Relaxed structures from a DFT study of the gas-phase ligand exchange Rh(CH2CHCH2)3 + SiH2Cl2 → Rh(CH2CHCH2)2Cl + SiH2ClCH2CHCH2

They can include metastable forms and fragments. Learned potentials proposed many of the starting structures.

The products' complex (9 C, 2 Cl, 17 H, 1 Rh and 1 Si atoms, singlet), relaxed in ωB97X-D3(BJ):
30
pbc="F F F"
Rh -0.578 0.255 0.346
C -1.472 1.149 2.079
H -1.094 0.527 2.893
H -1.404 2.228 2.24
C -2.509 0.664 1.237
H -3.116 1.375 0.668
C -2.535 -0.69 0.879
H -3.229 -1.009 0.098
H -2.178 -1.457 1.571
C -0.819 -1.346 -1.257
H -1.116 -2.274 -0.763
H -1.549 -0.888 -1.927
C 0.514 -1.007 -1.306
H 0.824 -0.236 -2.018
C 1.606 -1.93 -0.837
H 1.997 -2.445 -1.735
H 1.196 -2.7 -0.17
C -0.951 1.725 -1.155
H -1.937 2.194 -1.23
H -0.577 1.319 -2.099
C -0.035 2.253 -0.2
H -0.393 3.001 0.511
C 1.177 1.592 0.064
H 1.775 1.18 -0.749
H 1.738 1.873 0.958
Cl 0.394 -1.266 1.944
Si 3.129 -1.232 -0.012
H 3.984 -2.368 0.407
H 2.985 -0.26 1.077
Cl 4.172 -0.226 -1.514
